Relaxed structures: I4/mmm TiAl3(112) on I4/mmm TiGa3(112)

1 cell of TiAl3(112) on 1 of TiGa3(112), with [11-1] along [11-1]; the film is strained by +0.9% and −1.7% in the plane and +0.1% along its normal. The learned potential PET-MAD placed the film on the substrate, for up to three pairs of terminations. DFT then relaxed up to 6 Å on each side of the interface, with the rest of the substrate held and the rest of the film rigid, and the same atoms of each slab alone.

The interface (18 Al, 18 Ga and 12 Ti atoms), relaxed in r2SCAN+rVV10:
48
Lattice="5.0985 0 0 0 5.3044 0 0 0 38.4" pbc="T T F"
Ga 2.996 5.298 6.652
Ga 0.688 1.393 6.782
Ga 0.685 3.911 6.785
Ti 3.322 2.646 6.948
Ti 4.629 5.303 8.973
Ga 2.115 1.322 9.055
Ga 4.713 2.65 9.105
Ga 2.117 3.979 9.057
Ga 0.96 0 11.315
Ga 3.509 1.326 11.315
Ti 0.96 2.652 11.315
Ga 3.509 3.978 11.315
Ti 2.361 0 13.561
Ga 4.909 1.327 13.577
Ga 2.352 2.652 13.575
Ga 4.909 3.979 13.577
Ga 3.732 0 15.826
Ga 1.209 1.331 15.836
Ti 3.758 2.652 15.832
Ga 1.209 3.974 15.837
Ti 0.048 0 18.053
Ga 2.59 1.319 18.114
Ga 5.088 2.652 18.132
Ga 2.59 3.987 18.113
Ti 1.473 2.652 20.331
Al 1.449 0 20.372
Al 4.02 1.322 20.369
Al 4.02 3.983 20.368
Ti 2.923 0 22.63
Al 0.375 1.327 22.634
Al 2.918 2.652 22.628
Al 0.375 3.977 22.634
Al 4.37 0 24.915
Al 1.821 1.326 24.915
Ti 4.37 2.652 24.915
Al 1.821 3.978 24.915
Ti 0.724 0 27.199
Al 3.273 1.326 27.199
Al 0.724 2.652 27.199
Al 3.273 3.978 27.199
Al 2.149 0 29.444
Al 4.73 1.324 29.477
Ti 2.192 2.653 29.514
Al 4.732 3.98 29.478
Ti 3.6 0.003 31.686
Al 1.119 1.297 31.753
Al 3.809 2.656 31.799
Al 1.119 4.013 31.756

The strained slab of I4/mmm TiAl3(112) alone (18 Al and 6 Ti atoms), relaxed in r2SCAN+rVV10:
24
Lattice="5.0985 0 0 0 5.3044 0 0 0 25.6" pbc="T T F"
Al 1.369 5.304 6.966
Al 4.044 1.368 7.073
Al 4.044 3.935 7.073
Ti 1.539 2.651 7.18
Ti 2.943 5.303 9.315
Al 0.408 1.327 9.366
Al 2.983 2.651 9.404
Al 0.408 3.975 9.367
Al 1.852 1.325 11.658
Ti 4.401 2.651 11.658
Al 1.852 3.977 11.658
Al 4.401 5.303 11.658
Al 3.305 1.325 13.942
Al 0.756 2.651 13.942
Al 3.305 3.977 13.942
Ti 0.756 5.303 13.942
Al 4.762 1.323 16.221
Al 4.763 3.979 16.222
Al 2.181 5.303 16.188
Ti 2.224 2.652 16.257
Ti 3.632 0.002 18.43
Al 1.151 1.296 18.497
Al 3.84 2.655 18.542
Al 1.151 4.012 18.499
